Relaxed structures: Pm-3m PdCu3(110) on Fm-3m TiC(100)

3 cells of PdCu3(110) on 6 of TiC(100), with [1-11] along [011]; the film is strained by +2.2% and −3.6% in the plane and +0.9% along its normal. The learned potential PET-MAD placed the film on the substrate, for up to three pairs of terminations. DFT then relaxed up to 6 Å on each side of the interface, with the rest of the substrate held and the rest of the film rigid, and the same atoms of each slab alone.

The strained slab of Pm-3m PdCu3(110) alone (45 Cu and 15 Pd atoms), relaxed in r2SCAN+rVV10:
60
Lattice="6.1178 0 0 0 9.1767 0 0 0 25.6" pbc="T T F"
Pd 2.119 1.056 7.039
Pd 4.158 4.114 7.039
Pd 0.08 7.174 7.039
Cu 0.081 2.586 7.133
Cu 2.118 5.642 7.133
Cu 4.159 8.703 7.133
Cu 0.087 0.29 8.305
Cu 4.152 1.821 8.305
Cu 2.127 3.349 8.306
Cu 0.072 4.881 8.306
Cu 4.165 6.409 8.304
Cu 2.112 7.939 8.305
Cu 2.119 1.056 9.592
Pd 0.08 2.586 9.632
Cu 4.158 4.116 9.592
Pd 2.119 5.645 9.632
Cu 0.079 7.174 9.592
Pd 4.158 8.704 9.632
Cu 0.082 0.29 10.92
Cu 4.156 1.824 10.919
Cu 2.121 3.349 10.92
Cu 0.078 4.883 10.919
Cu 4.161 6.408 10.92
Cu 2.117 7.942 10.919
Pd 2.12 1.056 12.204
Cu 0.081 2.586 12.204
Pd 4.159 4.115 12.204
Cu 2.12 5.645 12.204
Pd 0.081 7.174 12.204
Cu 4.159 8.704 12.204
Cu 0.081 0.292 13.511
Cu 4.159 1.821 13.511
Cu 2.12 3.35 13.511
Cu 0.081 4.88 13.511
Cu 4.159 6.409 13.511
Cu 2.12 7.939 13.511
Cu 2.12 1.055 14.797
Pd 0.082 2.584 14.787
Cu 4.159 4.114 14.797
Pd 2.121 5.643 14.787
Cu 0.081 7.173 14.797
Pd 4.16 8.702 14.787
Cu 0.085 0.292 16.072
Cu 4.154 1.82 16.071
Cu 2.124 3.351 16.072
Cu 0.076 4.879 16.071
Cu 4.163 6.41 16.072
Cu 2.115 7.938 16.071
Pd 2.119 1.055 17.427
Cu 0.079 2.584 17.407
Pd 4.158 4.114 17.427
Cu 2.118 5.643 17.407
Pd 0.08 7.173 17.427
Cu 4.157 8.702 17.407
Cu 0.029 0.299 18.554
Cu 4.205 1.81 18.554
Cu 2.069 3.358 18.554
Cu 0.126 4.869 18.554
Cu 4.108 6.417 18.554
Cu 2.165 7.928 18.554

The interface (36 C, 45 Cu, 15 Pd and 36 Ti atoms), relaxed in r2SCAN+rVV10:
132
Lattice="6.1178 0 0 0 9.1767 0 0 0 38.4" pbc="T T F"
C 3.058 0 7.035
C 6.117 0 7.035
C 3.058 3.059 7.035
C 6.117 3.059 7.035
C 3.058 6.118 7.035
C 6.117 6.118 7.035
Ti 1.528 1.53 7.136
Ti 4.587 1.53 7.136
Ti 1.528 4.589 7.136
Ti 4.587 4.589 7.136
Ti 1.528 7.648 7.136
Ti 4.587 7.648 7.136
Ti 3.058 0.002 9.225
Ti 6.117 0.002 9.225
C 1.528 1.529 9.208
C 4.587 1.529 9.208
Ti 3.058 3.061 9.225
Ti 6.117 3.061 9.225
C 1.528 4.588 9.208
C 4.587 4.588 9.208
Ti 3.058 6.12 9.225
Ti 6.117 6.12 9.225
C 1.528 7.647 9.208
C 4.587 7.647 9.208
C 0 -0.001 11.361
C 3.059 -0.001 11.361
Ti 1.528 1.532 11.369
Ti 4.587 1.532 11.369
C 0 3.058 11.361
C 3.059 3.058 11.361
Ti 1.528 4.591 11.369
Ti 4.587 4.591 11.369
C 0 6.117 11.361
C 3.059 6.117 11.361
Ti 1.528 7.65 11.369
Ti 4.587 7.65 11.369
Ti 0.002 0.001 13.514
Ti 3.058 0.001 13.521
C 1.529 1.53 13.541
C 4.588 1.53 13.543
Ti 0 3.059 13.521
Ti 3.057 3.059 13.513
C 1.528 4.587 13.532
C 4.588 4.588 13.535
Ti 0 6.12 13.516
Ti 3.059 6.118 13.517
C 4.588 7.65 13.536
C 1.53 7.651 13.533
C 0 0.004 15.69
C 3.069 0.008 15.716
Ti 1.529 1.529 15.668
Ti 4.589 1.53 15.655
C 3.059 3.055 15.687
C 6.108 3.052 15.716
Ti 1.516 4.583 15.655
Ti 4.599 4.588 15.655
C 0 6.123 15.687
C 3.059 6.115 15.687
Ti 4.578 7.649 15.656
Ti 1.543 7.655 15.656
Ti 3.03 3.076 17.717
Ti 3.041 6.079 17.737
Ti 0.02 6.159 17.737
Ti 0.028 9.158 17.726
Ti 3.091 0.012 17.823
Ti 6.088 3.05 17.822
C 1.536 4.588 17.847
C 1.53 1.531 17.912
C 4.596 4.595 17.89
C 4.58 7.641 17.898
C 1.524 7.65 17.853
C 4.587 1.533 18.014
Cu 5.319 5.003 19.749
Cu 1.514 4.149 19.765
Cu 3.847 7.218 19.765
Cu 1.565 8.123 19.765
Cu 5.288 0.721 19.899
Cu 3.847 2.489 19.938
Pd 1.528 1.543 20.08
Cu 3.394 0.081 21.125
Cu 5.795 3.043 21.137
Cu 1.505 6.148 21.095
Pd 3.496 4.647 21.214
Pd 5.667 7.72 21.19
Cu 5.66 0.847 22.331
Cu 3.504 2.307 22.342
Cu 1.523 3.816 22.414
Cu 5.615 5.38 22.352
Cu 3.55 6.964 22.353
Cu 1.53 8.516 22.404
Cu 1.522 1.575 23.638
Pd 3.586 0.063 23.682
Pd 5.58 3.093 23.684
Cu 3.566 4.642 23.728
Pd 1.525 6.167 23.679
Cu 5.604 7.691 23.717
Cu 5.603 0.813 24.972
Cu 3.564 2.343 24.972
Cu 1.525 3.872 24.972
Cu 5.603 5.402 24.972
Cu 3.564 6.931 24.972
Cu 1.525 8.46 24.972
Cu 3.564 0.049 26.28
Pd 1.525 1.578 26.28
Cu 5.603 3.107 26.28
Pd 3.564 4.637 26.28
Cu 1.525 6.166 26.28
Pd 5.603 7.696 26.28
Cu 5.603 0.813 27.557
Cu 3.564 2.341 27.555
Cu 1.525 3.872 27.557
Cu 5.603 5.4 27.555
Cu 3.564 6.931 27.557
Cu 1.525 8.459 27.555
Pd 3.564 0.049 28.842
Pd 5.603 3.107 28.842
Pd 1.525 6.166 28.842
Cu 1.523 1.576 28.861
Cu 3.562 4.635 28.861
Cu 5.601 7.694 28.861
Cu 5.61 0.812 30.169
Cu 3.557 2.341 30.168
Cu 1.532 3.871 30.169
Cu 5.596 5.4 30.168
Cu 3.571 6.93 30.169
Cu 1.518 8.459 30.168
Cu 3.563 0.045 31.35
Pd 1.526 1.576 31.43
Cu 5.602 3.104 31.35
Pd 3.565 4.635 31.43
Cu 1.524 6.163 31.35
Pd 5.604 7.694 31.43

The strained slab of Pm-3m PdCu3(110) alone (45 Cu and 15 Pd atoms), relaxed in r2SCAN+rVV10:
60
Lattice="6.1178 0 0 0 9.1767 0 0 0 25.6" pbc="T T F"
Cu 5.557 0.829 7.025
Cu 3.617 2.333 7.025
Cu 1.478 3.888 7.026
Cu 5.657 5.391 7.026
Cu 3.516 6.947 7.026
Cu 1.578 8.451 7.026
Cu 3.568 0.053 8.171
Pd 1.528 1.581 8.164
Cu 5.606 3.11 8.171
Pd 3.567 4.64 8.163
Cu 1.528 6.169 8.172
Pd 5.606 7.699 8.163
Cu 5.612 0.816 9.51
Cu 3.562 2.347 9.51
Cu 1.534 3.875 9.51
Cu 5.601 5.406 9.51
Cu 3.573 6.934 9.51
Cu 1.522 8.464 9.511
Pd 3.568 0.052 10.803
Cu 1.528 1.581 10.799
Pd 5.607 3.111 10.803
Cu 3.568 4.64 10.799
Pd 1.528 6.17 10.803
Cu 5.607 7.699 10.799
Cu 5.607 0.817 12.092
Cu 3.567 2.346 12.092
Cu 1.528 3.876 12.092
Cu 5.607 5.405 12.092
Cu 3.567 6.935 12.092
Cu 1.528 8.464 12.092
Cu 3.567 0.052 13.4
Pd 1.528 1.582 13.4
Cu 5.607 3.111 13.4
Pd 3.567 4.641 13.4
Cu 1.528 6.17 13.4
Pd 5.607 7.699 13.4
Cu 5.607 0.817 14.677
Cu 3.567 2.345 14.675
Cu 1.528 3.876 14.677
Cu 5.607 5.404 14.675
Cu 3.567 6.935 14.677
Cu 1.528 8.463 14.675
Pd 3.567 0.052 15.962
Cu 1.526 1.58 15.981
Pd 5.607 3.111 15.962
Cu 3.565 4.639 15.981
Pd 1.528 6.17 15.962
Cu 5.604 7.698 15.981
Cu 5.613 0.816 17.289
Cu 3.561 2.345 17.288
Cu 1.535 3.875 17.289
Cu 5.6 5.404 17.288
Cu 3.574 6.933 17.289
Cu 1.521 8.462 17.288
Cu 3.566 0.049 18.47
Cu 5.606 3.108 18.47
Cu 1.527 6.167 18.47
Pd 1.529 1.58 18.55
Pd 3.568 4.639 18.55
Pd 5.607 7.698 18.55
